Relaxed structures from a DFT study of Ge on Sn's site in free-standing monolayer SnO

They can include metastable forms and reference structures, such as a clean host or a free molecule. Learned potentials proposed many of the starting structures, and made any amorphous part.

A slab (GeO50Sn49, charge +1, net moment 1 μB), relaxed in HSE06:
100
Lattice="18.8887 0 0 0 18.8887 0 0 0 18" pbc="T T F"
Sn 1.834 1.916 7.748
Sn 17.07 1.905 7.749
Sn 2.11 5.919 7.749
Sn 16.765 5.905 7.753
Sn 2.017 9.43 7.833
Sn 16.851 9.434 7.835
Sn 5.917 9.478 7.838
Sn 12.982 9.485 7.837
Sn 1.929 13.009 7.831
Sn 16.959 13.026 7.832
Sn 1.793 16.85 7.766
Sn 17.119 16.86 7.761
Sn 9.437 1.735 7.909
Sn 5.525 1.796 7.896
Sn 13.357 1.774 7.9
Sn 9.452 5.444 7.925
Sn 5.825 5.614 7.857
Sn 13.072 5.595 7.86
Sn 9.457 9.506 7.876
Sn 5.686 13.3 7.853
Sn 13.206 13.328 7.854
Sn 9.445 13.491 7.875
Sn 5.489 17.069 7.891
Sn 9.432 17.094 7.916
Sn 13.389 17.078 7.894
O 18.876 5.912 8.681
O 1.553 0.009 8.76
O 17.373 0.003 8.761
O 0.009 2.279 8.845
O 1.932 4.107 8.917
O 16.954 4.083 8.914
O 9.459 7.423 8.905
O 12.958 7.546 8.937
O 4.019 9.429 8.916
O 14.859 9.439 8.938
O 18.874 9.384 8.859
O 9.455 11.575 8.913
O -0.001 12.946 8.945
O 1.822 14.905 8.908
O 17.082 14.922 8.913
O 7.437 1.736 8.966
O 11.436 1.722 8.961
O 13.308 3.626 9.026
O 5.583 3.658 9.019
O 3.967 5.786 8.976
O 14.917 5.76 8.998
O 5.942 7.557 8.955
O 5.847 11.388 8.98
O 13.049 11.413 8.966
O 3.812 13.127 9.032
O 15.078 13.159 9.035
O 7.539 13.463 9.029
O 11.351 13.484 9.027
O 5.498 15.212 9.034
O 13.388 15.24 9.049
O 3.495 17.012 9.036
O 15.405 17.028 9.015
O 7.408 17.095 8.964
O 11.455 17.101 8.955
O 3.508 1.898 9.077
O 15.388 1.867 9.068
O 11.297 5.44 9.136
O 7.607 5.456 9.132
O 2.028 7.633 9.095
O 16.834 7.63 9.089
O 1.988 11.167 9.112
O 16.884 11.182 9.105
O 0.018 16.844 9.117
O 9.443 3.504 9.16
O 7.747 9.508 9.176
O 11.17 9.512 9.183
O 9.435 15.344 9.192
O 5.407 18.882 9.18
O 9.429 18.851 9.214
O 13.468 18.872 9.204
Sn -0.001 4.101 9.711
Ge 0.014 18.628 9.907
Sn 18.878 7.623 10.089
Sn 0.007 14.864 10.15
Sn 7.509 3.583 10.237
Sn 11.378 3.569 10.238
Sn 15.14 3.826 10.164
Sn 3.751 3.852 10.161
Sn 7.689 7.513 10.207
Sn 11.221 7.51 10.205
Sn 4.006 7.618 10.16
Sn 14.876 7.612 10.165
Sn 18.881 11.168 10.17
Sn 3.935 11.268 10.178
Sn 14.949 11.29 10.179
Sn 7.653 11.487 10.19
Sn 11.251 11.499 10.188
Sn 3.657 15.054 10.17
Sn 15.24 15.077 10.17
Sn 7.465 15.267 10.223
Sn 11.41 15.281 10.225
Sn 3.493 18.885 10.204
Sn 7.437 18.861 10.249
Sn 15.396 18.876 10.207
Sn 11.428 18.856 10.252

A slab (GeO50Sn49, charge +1, net moment 1 μB), relaxed in HSE06:
100
Lattice="18.8887 0 0 0 18.8887 0 0 0 18" pbc="T T F"
Sn 16.549 16.813 7.175
Sn 2.251 2.243 7.419
O 0.444 1.375 7.912
Sn 16.909 2.092 7.902
O 18.43 17.385 7.917
Sn 16.887 13.012 8.022
Sn 1.97 16.691 8.047
Sn 5.666 1.614 8.104
Sn 5.524 5.69 8.136
Sn 13.313 13.21 8.1
Sn 13.184 17.255 8.073
Sn 13.18 5.544 8.239
Sn 9.242 5.578 8.183
Sn 17.16 5.77 8.212
Sn 1.999 5.916 8.182
Sn 13.213 9.213 8.184
Sn 9.446 9.417 8.18
Sn 5.653 9.695 8.242
Sn 9.635 13.321 8.218
Sn 9.38 1.896 8.282
Sn 13.121 2.029 8.28
Sn 16.979 9.343 8.302
Sn 1.929 9.631 8.291
Sn 1.758 13.221 8.252
Sn 5.761 13.325 8.282
O 16.494 15.081 8.303
Sn 5.778 16.908 8.327
Sn 9.527 17.028 8.307
O 15.306 17.474 8.828
Ge 18.867 18.82 8.811
O 3.534 1.457 8.918
O 1.918 3.72 8.955
O 5.433 3.529 9.141
O 17.473 3.725 9.074
O 13.204 11.183 9.136
O 13.416 15.338 9.132
O 15.159 2.051 9.249
O 11.176 5.568 9.224
O 5.581 7.699 9.202
O 15.328 5.517 9.305
O 9.249 7.451 9.321
O 9.636 11.356 9.281
O 3.711 13.34 9.298
O 3.772 16.888 9.319
O 13.202 0.187 9.391
O 7.482 1.81 9.385
O 7.242 5.599 9.376
O 2.061 7.727 9.406
O 11.323 9.224 9.354
O 14.998 9.214 9.424
O 0.063 9.458 9.398
O 7.566 9.569 9.367
O 15.104 13.114 9.36
O 18.554 13.2 9.413
O 7.758 13.287 9.352
O 11.582 13.29 9.392
O 1.673 15.102 9.41
O 11.423 17.113 9.424
O 9.473 0.039 9.461
O 17.41 0.656 9.482
O 11.25 2.043 9.468
O 9.216 3.803 9.48
O 3.77 5.655 9.474
O 0.243 5.784 9.498
O 13.206 7.263 9.482
O 3.821 9.71 9.498
O 16.872 11.088 9.512
O 1.794 11.488 9.518
O 5.739 11.559 9.533
O 9.654 15.145 9.484
O 7.659 16.955 9.509
O 1.446 18.18 9.534
O 5.664 18.774 9.484
O 13.21 3.859 9.642
O 17.098 7.531 9.559
O 5.751 15.074 9.592
Sn 15.364 15.268 10.064
Sn 15.338 0.089 10.324
Sn 3.685 3.637 10.318
Sn 0.232 3.832 10.334
Sn 11.458 11.288 10.448
Sn 3.556 18.792 10.394
Sn 7.302 3.702 10.504
Sn 11.225 7.401 10.505
Sn 7.425 7.58 10.469
Sn 14.991 11.227 10.521
Sn 7.71 11.426 10.543
Sn 11.62 15.196 10.515
Sn 11.374 0.078 10.612
Sn 15.14 3.78 10.556
Sn 11.155 3.86 10.625
Sn 15.108 7.407 10.603
Sn 0.123 7.676 10.645
Sn 3.871 7.719 10.567
Sn 18.756 11.354 10.634
Sn 3.774 11.552 10.634
Sn 3.76 15.089 10.596
Sn 7.556 18.873 10.634
Sn 7.749 15.08 10.653
Sn 0.057 14.813 10.825

A slab (GeO50Sn49), relaxed in HSE06:
100
Lattice="18.8887 0 0 0 18.8887 0 0 0 18" pbc="T T F"
Sn 1.731 1.962 7.776
Sn 17.107 1.964 7.78
Sn 5.647 5.565 7.847
Sn 13.227 5.602 7.845
Sn 1.894 5.852 7.826
Sn 16.968 5.874 7.827
Sn 5.865 9.406 7.833
Sn 12.997 9.429 7.833
Sn 2.004 9.497 7.845
Sn 16.894 9.509 7.842
Sn 2.01 13.078 7.823
Sn 16.89 13.065 7.819
Sn 13.09 13.271 7.849
Sn 17.086 16.848 7.81
Sn 1.777 16.869 7.808
Sn 5.491 1.827 7.881
Sn 9.455 1.825 7.901
Sn 13.396 1.826 7.878
Sn 9.443 5.417 7.863
Sn 9.42 9.377 7.859
Sn 5.77 13.291 7.851
Sn 9.42 13.428 7.887
Sn 5.51 17.123 7.888
Sn 13.364 17.086 7.886
Sn 9.441 17.164 7.889
O 0.011 13.033 8.821
O 17.3 18.846 8.809
O 1.535 18.861 8.811
O 7.444 1.828 8.937
O 1.776 3.945 8.897
O 17.065 3.961 8.887
O 9.429 7.312 8.92
O 0.01 9.523 8.877
O 4.002 9.453 8.945
O 14.883 9.48 8.919
O 5.908 11.33 8.924
O 9.414 11.438 8.869
O 11.465 1.826 8.951
O 3.481 1.864 8.989
O 15.375 1.867 9.018
O 5.487 3.662 9.047
O 13.395 3.688 9.019
O 7.519 5.422 8.995
O 11.366 5.449 9.002
O 3.772 5.72 9.023
O 15.092 5.763 9.03
O 18.874 5.935 8.953
O 5.801 7.47 8.962
O 13.065 7.514 8.971
O 12.948 11.331 8.952
O 3.963 13.138 9.026
O 14.922 13.113 8.992
O 1.968 14.885 8.98
O 16.92 14.858 8.988
O 13.266 15.211 8.997
O 5.598 15.254 8.992
O 18.876 16.635 8.951
O 7.453 17.178 8.957
O 11.43 17.153 8.961
O 18.855 1.998 9.145
O 1.98 7.708 9.082
O 16.903 7.733 9.088
O 11.143 9.375 9.144
O 2.039 11.277 9.116
O 16.871 11.279 9.126
O 7.584 13.422 9.105
O 11.256 13.408 9.094
O 9.429 15.37 9.101
O 3.56 17.042 9.061
O 15.305 16.997 9.071
O 13.443 0.027 9.154
O 5.441 0.056 9.18
O 9.454 0.061 9.177
O 9.455 3.588 9.176
O 7.696 9.36 9.152
Ge 18.864 0.164 9.937
Sn 3.615 3.798 10.149
Sn 15.243 3.822 10.149
Sn 18.865 3.988 10.139
Sn 0.009 11.305 10.142
Sn -0.001 14.881 10.105
Sn 3.485 0.01 10.188
Sn 11.445 0.037 10.222
Sn 7.454 0.052 10.224
Sn 7.469 3.632 10.202
Sn 11.431 3.645 10.2
Sn 7.613 7.392 10.167
Sn 11.248 7.414 10.169
Sn 3.898 7.599 10.165
Sn 14.976 7.637 10.163
Sn 18.887 7.732 10.162
Sn 3.981 11.294 10.167
Sn 14.907 11.296 10.162
Sn 7.65 11.381 10.172
Sn 11.189 11.382 10.175
Sn 15.118 15.036 10.172
Sn 3.757 15.072 10.175
Sn 7.5 15.31 10.197
Sn 11.361 15.289 10.197
Sn 15.382 18.874 10.187

A slab (GeO50Sn49), relaxed in HSE06:
100
Lattice="18.8887 0 0 0 18.8887 0 0 0 18" pbc="T T F"
Sn 1.749 2.021 7.792
Sn 17.111 1.978 7.79
Sn 5.87 9.399 7.848
Sn 13.027 9.48 7.846
Sn 1.794 16.894 7.794
Sn 17.152 16.862 7.792
Sn 5.512 1.847 7.873
Sn 9.465 1.775 7.884
Sn 13.394 1.772 7.87
Sn 9.489 5.437 7.869
Sn 5.723 5.583 7.852
Sn 13.199 5.6 7.855
Sn 1.903 5.838 7.85
Sn 16.916 5.843 7.855
Sn 1.991 9.42 7.88
Sn 9.453 9.437 7.858
Sn 16.89 9.471 7.88
Sn 1.978 13.034 7.855
Sn 16.98 13.055 7.85
Sn 5.705 13.269 7.856
Sn 13.162 13.311 7.852
Sn 9.407 13.443 7.871
Sn 13.372 17.047 7.871
Sn 5.498 17.105 7.871
Sn 9.415 17.115 7.883
O 1.592 0.018 8.776
O 17.318 18.859 8.776
O 11.466 1.748 8.948
O 7.464 1.803 8.931
O 16.991 3.955 8.936
O 18.839 5.896 8.937
O 9.481 7.378 8.893
O 13.046 7.549 8.943
O 18.882 9.447 8.917
O 9.424 11.496 8.891
O 0.048 12.99 8.929
O 1.913 14.914 8.941
O 11.414 17.093 8.926
O 15.35 1.827 9.027
O 3.526 1.914 9.01
O 13.356 3.641 8.989
O 5.564 3.686 9.045
O 1.826 3.988 8.968
O 7.607 5.444 9.025
O 3.846 5.734 8.995
O 5.873 7.479 8.984
O 4.003 9.392 8.961
O 14.884 9.494 8.972
O 5.858 11.321 8.95
O 13.017 11.41 8.972
O 15.034 13.165 8.997
O 11.284 13.446 9.032
O 17.062 14.9 8.975
O 5.545 15.227 8.984
O 13.318 15.215 9.046
O 3.552 17.043 9.038
O 15.367 16.978 8.999
O 7.418 17.137 8.956
O 5.439 0.049 9.141
O 18.869 2.059 9.082
O 9.492 3.551 9.129
O 11.369 5.459 9.061
O 15.013 5.745 9.067
O 1.975 7.644 9.149
O 16.855 7.688 9.125
O 7.724 9.41 9.145
O 11.183 9.463 9.148
O 2.029 11.196 9.133
O 16.902 11.252 9.147
O 3.889 13.123 9.062
O 7.534 13.412 9.067
O 9.395 15.336 9.123
O 0.036 16.811 9.079
O 13.447 18.837 9.15
O 9.438 0.002 9.168
Ge 0.008 0 9.899
Sn 18.852 3.951 10.149
Sn 0.043 14.927 10.15
Sn 3.497 0.035 10.167
Sn 7.443 0.027 10.21
Sn 7.523 3.621 10.194
Sn 11.434 3.599 10.193
Sn 3.681 3.829 10.164
Sn 15.185 3.79 10.166
Sn 7.678 7.429 10.171
Sn 11.266 7.466 10.17
Sn 3.934 7.564 10.185
Sn 14.935 7.627 10.189
Sn 18.861 7.657 10.193
Sn 0.02 11.235 10.192
Sn 3.958 11.25 10.189
Sn 14.948 11.329 10.184
Sn 7.639 11.406 10.172
Sn 11.222 11.451 10.17
Sn 3.718 15.079 10.167
Sn 15.204 15.066 10.163
Sn 7.46 15.278 10.193
Sn 11.362 15.274 10.193
Sn 15.396 18.845 10.165
Sn 11.437 18.863 10.209

A slab (GeO50Sn49, charge -1, net moment 1 μB), relaxed in HSE06:
100
Lattice="18.8887 0 0 0 18.8887 0 0 0 18" pbc="T T F"
Sn 17.468 17.091 7.5
Sn 2.107 17.456 7.475
Sn 16.784 1.838 7.752
Sn 13.161 1.934 7.828
Sn 13.209 16.855 7.834
Sn 1.97 1.81 7.942
Sn 9.632 1.819 7.907
Sn 5.89 1.895 7.935
Sn 1.887 5.46 7.895
Sn 16.937 5.711 7.88
Sn 9.498 5.811 7.933
Sn 13.124 5.852 7.891
Sn 5.521 9.38 7.946
Sn 17.109 9.388 7.948
Sn 13.266 9.639 7.938
Sn 5.462 13.326 7.907
Sn 9.541 16.82 7.872
Sn 5.62 17.202 7.86
Sn 5.786 5.548 7.959
Sn 1.952 9.335 7.964
Sn 9.309 9.607 7.963
Sn 9.259 13.193 7.966
Sn 1.854 13.346 8.011
Sn 17.208 13.382 7.982
Sn 13.284 13.304 8.236
O 16.453 18.674 8.439
O 0.281 17.804 8.552
O 17.48 15.442 8.812
O 13.177 18.778 8.775
O 3.952 1.947 8.929
O 9.596 3.819 8.92
O 13.097 3.897 8.93
O 7.583 17.025 8.883
O 18.499 1.756 9.033
O 14.964 1.961 8.99
O 16.839 3.876 8.99
O 3.865 5.41 9.01
O 18.849 5.59 8.98
O 14.967 5.806 9.022
O 1.984 7.327 9.032
O 11.295 9.713 9.001
O 5.454 11.344 8.962
O 11.17 13.152 9.034
O 5.486 15.356 8.979
O 9.697 18.662 9.012
O 5.831 0.078 9.13
O 7.877 1.789 9.132
O 5.634 7.418 9.096
O 9.422 7.788 9.112
O 13.146 7.779 9.062
O 0.149 9.28 9.13
O 7.345 9.474 9.106
O 15.184 9.481 9.055
O 17.187 11.217 9.081
O 1.901 11.327 9.06
O 7.263 13.289 9.116
O 9.28 15.033 9.09
O 1.826 15.214 9.105
O 11.498 16.602 9.087
O 3.622 17.361 9.05
O 11.405 1.843 9.19
O 1.813 3.689 9.202
O 5.964 3.7 9.16
O 7.716 5.724 9.158
O 11.295 5.872 9.174
O 17.015 7.529 9.167
O 3.735 9.331 9.249
O 13.38 11.44 9.225
O 15.498 13.342 9.222
O 3.713 13.35 9.186
O 14.697 16.617 9.239
O 9.196 11.39 9.257
O 0.012 13.25 9.366
O 1.85 0.733 9.775
Ge 0.099 0.154 10.025
O 13.21 14.389 10.009
Sn 15.09 18.65 9.99
Sn 15.006 3.821 10.134
Sn 3.788 3.674 10.241
Sn 18.714 3.668 10.175
Sn 7.801 3.753 10.248
Sn 11.365 3.85 10.21
Sn 0.065 7.388 10.231
Sn 15.079 7.623 10.231
Sn 11.31 7.781 10.243
Sn 7.385 15.214 10.173
Sn 3.649 15.388 10.204
Sn 11.484 18.743 10.175
Sn 7.733 18.79 10.197
Sn 3.777 7.356 10.25
Sn 7.523 7.604 10.271
Sn 0.083 11.241 10.3
Sn 15.336 11.345 10.276
Sn 3.707 11.364 10.265
Sn 7.271 11.381 10.265
Sn 11.242 11.408 10.293
Sn 0.073 15.227 10.27
Sn 3.847 0.184 10.352
Sn 11.2 14.937 10.432
Sn 15.119 15.039 10.525

A slab (GeO50Sn49, charge -1, net moment 1 μB), relaxed in HSE06:
100
Lattice="18.8887 0 0 0 18.8887 0 0 0 18" pbc="T T F"
Sn 17.233 16.992 7.648
Sn 17.101 1.843 7.804
Sn 1.942 5.803 7.797
Sn 16.776 5.754 7.776
Sn 1.922 9.365 7.823
Sn 16.794 9.404 7.794
Sn 13.062 9.552 7.844
Sn 17.065 13.22 7.842
Sn 13.349 1.648 7.95
Sn 1.865 2.041 7.865
Sn 9.529 5.489 7.942
Sn 13.11 5.546 7.869
Sn 5.839 5.686 7.899
Sn 5.88 9.425 7.896
Sn 9.535 9.554 7.91
Sn 1.885 13.025 7.905
Sn 5.599 13.207 7.928
Sn 9.39 13.453 7.919
Sn 13.285 13.459 7.896
Sn 9.384 1.718 7.957
Sn 5.529 1.893 7.959
Sn 1.658 16.951 8.007
Sn 5.375 17.033 7.966
Sn 9.332 17.04 7.985
Sn 13.38 17.05 7.967
O 18.882 2.328 8.811
O 18.763 5.817 8.761
O 12.992 7.559 8.839
O 18.768 9.342 8.81
O 16.816 3.921 8.872
O 3.924 5.832 8.915
O 9.592 7.503 8.916
O 3.932 9.345 8.894
O 17.486 18.771 8.95
O 1.684 0.179 8.997
O 11.363 1.659 8.993
O 13.291 3.518 9.02
O 1.94 4.074 9.044
O 16.751 7.586 9.046
O 14.851 9.467 9.008
O 16.842 11.22 8.954
O 9.48 11.572 9.006
O 13.181 11.564 8.972
O 18.873 12.907 8.968
O 15.229 13.35 9.04
O 11.339 13.5 8.985
O 1.813 14.871 9.027
O 17.288 15.147 8.984
O 11.33 17.04 9.026
O 15.351 17.029 8.999
O 5.422 0.036 9.138
O 15.35 1.695 9.082
O 7.427 1.805 9.082
O 9.467 3.545 9.132
O 5.682 3.828 9.071
O 7.725 5.574 9.139
O 14.868 5.693 9.067
O 1.904 7.582 9.091
O 5.943 7.572 9.088
O 1.914 11.085 9.116
O 5.789 11.265 9.071
O 3.761 13.026 9.112
O 7.469 13.344 9.08
O 5.449 15.098 9.065
O 7.319 17.029 9.059
O 3.666 2.03 9.162
O 11.363 5.442 9.175
O 7.796 9.495 9.153
O 11.307 9.611 9.184
O 13.355 15.249 9.198
O 9.331 15.252 9.225
O 9.322 18.819 9.236
O 3.585 17.003 9.258
O 13.37 18.798 9.305
O 0.54 16.983 9.876
Sn 18.803 3.995 10.038
Sn 18.771 7.56 10.075
Sn 18.797 11.13 10.121
Sn 15.047 11.394 10.145
Sn 11.395 3.529 10.229
Sn 15.134 3.724 10.162
Sn 3.764 3.948 10.205
Sn 7.767 7.54 10.228
Sn 11.333 7.541 10.182
Sn 3.89 7.581 10.156
Sn 14.878 7.582 10.152
Sn 3.833 11.168 10.205
Sn 7.632 11.43 10.231
Sn 11.342 11.577 10.187
Sn 15.357 15.206 10.202
Ge 0.119 18.78 10.194
Sn 3.541 0.062 10.289
Sn 7.554 3.68 10.26
Sn 3.632 15.043 10.264
Sn 7.373 15.188 10.26
Sn 11.359 15.247 10.26
Sn 11.357 18.807 10.29
Sn 15.424 18.786 10.251
Sn 7.356 18.855 10.281
Sn 0.073 14.971 10.352

A slab (GeO50Sn49, charge -1, net moment 1 μB), relaxed in HSE06:
100
Lattice="18.8887 0 0 0 18.8887 0 0 0 18" pbc="T T F"
Sn 1.666 1.895 7.646
Sn 1.822 5.663 7.841
Sn 5.818 9.338 7.846
Sn 2.087 9.491 7.79
Sn 16.971 9.531 7.822
Sn 2.11 13.147 7.775
Sn 16.948 13.103 7.801
Sn 1.799 17.049 7.8
Sn 5.601 5.44 7.9
Sn 9.501 5.45 7.929
Sn 13.297 5.682 7.937
Sn 17.005 5.856 7.907
Sn 9.356 9.334 7.914
Sn 13.022 9.467 7.897
Sn 13.053 13.204 7.902
Sn 5.78 13.342 7.869
Sn 9.361 13.392 7.942
Sn 17.017 16.854 7.867
Sn 5.515 1.844 7.974
Sn 9.556 1.864 7.997
Sn 13.504 1.86 7.981
Sn 17.229 1.928 8.017
Sn 13.346 17.003 7.969
Sn 5.552 17.243 7.953
Sn 9.505 17.17 7.966
O 0.118 9.553 8.816
O 5.89 11.327 8.843
O 0.122 13.092 8.767
O 0.011 16.564 8.792
O 2.037 7.668 8.944
O 14.971 9.548 8.898
O 9.298 11.378 8.921
O 14.968 13.068 8.921
O 2.079 14.98 8.874
O 1.417 0.117 8.955
O 3.552 1.86 9.009
O 7.563 1.862 9.043
O 1.608 3.737 8.988
O 17.076 4.009 9.031
O 7.545 5.407 8.988
O 3.655 5.543 9.043
O 0.016 5.97 8.972
O 5.695 7.335 8.98
O 9.414 7.325 9.025
O 4.021 9.429 9.005
O 2.128 11.316 9.04
O 16.943 14.836 9.048
O 5.607 15.367 9.019
O 7.535 17.226 9.006
O 17.204 18.704 9.012
O 11.558 1.874 9.077
O 13.441 3.792 9.08
O 11.428 5.555 9.088
O 15.135 5.858 9.121
O 13.115 7.628 9.074
O 16.98 7.8 9.107
O 11.106 9.396 9.148
O 12.959 11.317 9.093
O 16.989 11.319 9.086
O 4.019 13.199 9.064
O 11.167 13.305 9.139
O 13.2 15.062 9.073
O 9.423 15.332 9.132
O 11.453 17.083 9.102
O 3.555 17.196 9.08
O 9.565 0.076 9.237
O 5.537 3.651 9.199
O 9.554 3.659 9.237
O 7.578 9.277 9.181
O 7.527 13.437 9.176
O 15.206 16.87 9.167
O 13.448 18.861 9.153
O 5.533 0.093 9.308
O 15.301 1.88 9.265
O 18.356 1.9 9.879
Sn 0.087 14.912 10.038
Sn 3.828 7.5 10.145
Sn 0.092 7.757 10.118
Sn 0.117 11.34 10.075
Ge 18.779 0.104 10.198
Sn 3.534 3.685 10.206
Sn 7.541 7.321 10.194
Sn 11.268 7.467 10.238
Sn 15.068 7.723 10.207
Sn 4.002 11.312 10.15
Sn 7.553 11.345 10.184
Sn 11.129 11.346 10.229
Sn 15.007 11.314 10.159
Sn 15.118 14.949 10.209
Sn 3.762 15.169 10.162
Sn 7.498 15.352 10.233
Sn 11.521 0.04 10.295
Sn 3.472 0.102 10.254
Sn 7.537 0.086 10.3
Sn 7.528 3.658 10.269
Sn 11.513 3.714 10.273
Sn 15.261 3.844 10.273
Sn 11.331 15.201 10.266
Sn 15.337 18.825 10.3
Sn 18.82 3.916 10.354

A slab (GeO50Sn49, charge -2), relaxed in HSE06:
100
Lattice="18.8887 0 0 0 18.8887 0 0 0 18" pbc="T T F"
Sn 1.372 2.249 7.325
Sn 1.821 17.54 7.468
Sn 17.29 2.199 7.679
Sn 17.084 16.828 7.826
Sn 1.678 5.572 7.888
Sn 17.023 5.901 7.935
Sn 2.079 9.542 7.895
Sn 17.143 9.659 7.94
Sn 13.065 13.106 7.938
Sn 17.005 13.192 7.868
Sn 2.068 13.252 7.872
Sn 13.139 16.876 7.928
Sn 13.48 1.844 8.023
Sn 5.584 5.459 7.972
Sn 13.341 5.812 8.027
Sn 5.688 9.241 8.026
Sn 9.264 9.325 8.027
Sn 13.099 9.503 7.986
Sn 9.224 13.22 7.987
Sn 9.51 17.06 8.039
Sn 9.599 1.966 8.068
Sn 9.53 5.527 8.051
Sn 5.455 17.192 8.093
Sn 5.535 1.834 8.158
O 0.907 0.339 8.306
Sn 5.538 13.283 8.352
O 0.293 16.442 8.409
O 0.154 13.207 8.824
O 16.88 3.978 8.916
O 1.836 7.569 8.878
O 15.124 9.602 8.937
O 3.421 17.574 8.86
O 3.543 5.504 8.989
O 15.22 6.135 9.046
O 15.041 13.104 8.959
O 16.974 14.982 9.027
O 14.982 16.791 8.989
O 13.214 18.746 8.98
O 11.595 2.008 9.143
O 1.573 3.607 9.094
O 13.503 3.976 9.131
O 7.572 5.469 9.063
O 17.199 7.916 9.149
O 3.836 9.249 9.126
O 11.1 9.466 9.136
O 0.288 9.747 9.056
O 5.696 11.156 9.097
O 9.142 11.293 9.092
O 2.346 11.53 9.097
O 11.119 13.08 9.058
O 13.072 14.907 9.108
O 9.397 15.083 9.113
O 9.643 0.149 9.189
O 7.559 1.888 9.172
O 11.441 5.67 9.211
O 18.816 5.784 9.192
O 5.608 7.263 9.184
O 9.409 7.396 9.17
O 13.144 7.761 9.243
O 13.07 11.291 9.235
O 17.097 11.426 9.228
O 7.752 17.138 9.224
O 5.548 3.745 9.256
O 7.472 9.207 9.32
O 7.41 13.353 9.28
O 2.339 14.679 9.332
O 11.309 16.928 9.271
O 17.15 18.319 9.299
O 3.799 1.79 9.399
O 9.567 3.731 9.354
O 5.526 15.505 9.362
O 5.692 18.807 9.503
O 14.915 1.755 9.565
O 18.086 1.873 9.662
Ge 18.788 0.187 9.945
Sn 0.29 15.15 10.009
Sn 3.651 7.358 10.195
Sn 0.133 7.71 10.228
Sn 15.092 11.371 10.239
Sn 0.194 11.519 10.21
O 4.553 13.185 10.186
Sn 15.099 15.006 10.164
Sn 11.522 0.029 10.293
Sn 3.483 3.674 10.284
Sn 15.237 3.673 10.327
Sn 11.584 3.798 10.346
Sn 18.696 3.805 10.343
Sn 7.508 7.285 10.335
Sn 11.284 7.564 10.34
Sn 15.192 7.829 10.25
Sn 11.129 11.307 10.286
Sn 11.255 15.001 10.291
Sn 15.221 18.637 10.287
Sn 3.741 0.005 10.448
Sn 7.7 0.056 10.396
Sn 7.538 3.708 10.352
Sn 7.446 11.24 10.362
Sn 7.563 15.293 10.364
Sn 3.935 11.171 10.49
Sn 3.863 15.073 10.675

A slab (GeO50Sn49, charge -2), relaxed in HSE06:
100
Lattice="18.8887 0 0 0 18.8887 0 0 0 18" pbc="T T F"
Sn 2.246 17.517 7.321
Sn 17.538 17.062 7.463
Sn 2.192 1.597 7.682
Sn 16.825 1.8 7.826
Sn 9.656 1.743 7.938
Sn 5.894 1.866 7.937
Sn 13.189 1.881 7.865
Sn 16.87 5.749 7.938
Sn 13.106 5.824 7.945
Sn 9.535 16.807 7.894
Sn 13.245 16.814 7.862
Sn 5.568 17.212 7.888
Sn 1.835 5.409 8.028
Sn 5.807 5.546 8.031
Sn 9.503 5.788 7.99
Sn 9.324 9.623 8.036
Sn 13.217 9.667 7.999
Sn 9.236 13.198 8.032
Sn 5.456 13.301 7.975
Sn 1.96 9.288 8.076
Sn 5.524 9.354 8.056
Sn 17.054 9.381 8.052
Sn 17.188 13.438 8.101
Sn 1.833 13.348 8.16
O 0.336 17.982 8.3
Sn 13.278 13.357 8.363
O 16.438 18.59 8.402
O 13.203 18.729 8.816
O 3.971 2.009 8.917
O 9.601 3.762 8.938
O 17.574 15.47 8.864
O 7.563 17.055 8.88
O 14.978 1.908 9.025
O 13.103 3.844 8.96
O 16.785 3.902 8.993
O 18.738 5.673 8.991
O 5.501 15.344 8.985
O 7.914 1.69 9.146
O 6.13 3.667 9.052
O 3.968 5.385 9.132
O 14.904 5.816 9.12
O 9.467 7.785 9.142
O 13.077 7.769 9.066
O 15.076 9.494 9.127
O 11.291 9.746 9.105
O 5.466 11.31 9.068
O 11.15 13.195 9.106
O 9.239 15.053 9.126
O 11.526 16.537 9.091
O 3.605 17.317 9.092
O 9.745 18.598 9.054
O 5.78 0.076 9.194
O 11.424 1.788 9.227
O 7.76 5.742 9.245
O 11.29 5.816 9.241
O 1.999 7.291 9.152
O 5.668 7.443 9.218
O 0.145 9.248 9.2
O 7.395 9.475 9.176
O 17.132 11.136 9.24
O 1.886 11.328 9.178
O 7.257 13.277 9.19
O 18.311 1.733 9.304
O 16.923 7.582 9.282
O 9.205 11.416 9.328
O 13.348 11.484 9.289
O 3.745 13.336 9.261
O 14.676 16.541 9.318
O 3.727 9.316 9.359
O 15.504 13.365 9.375
O 1.791 15.088 9.396
O 18.807 13.197 9.506
O 1.749 3.969 9.566
O 1.867 0.799 9.665
Ge 0.182 0.094 9.944
Sn 15.147 18.589 10.001
Sn 11.369 3.791 10.24
Sn 15.002 3.78 10.168
O 13.179 14.338 10.198
Sn 7.351 15.239 10.197
Sn 11.518 18.69 10.205
Sn 7.706 18.756 10.228
Sn 3.799 0.19 10.345
Sn 3.667 3.65 10.328
Sn 7.827 3.694 10.251
Sn 18.632 3.663 10.291
Sn 0.024 7.367 10.303
Sn 7.563 7.601 10.345
Sn 14.996 7.634 10.302
Sn 11.305 7.756 10.294
Sn 7.281 11.378 10.341
Sn 3.673 15.407 10.283
Sn 3.793 7.302 10.351
Sn 0.054 11.191 10.404
Sn 3.707 11.349 10.357
Sn 15.288 11.331 10.377
Sn 11.235 11.445 10.372
Sn 0.008 15.15 10.449
Sn 11.165 14.957 10.493
Sn 15.067 15.033 10.679
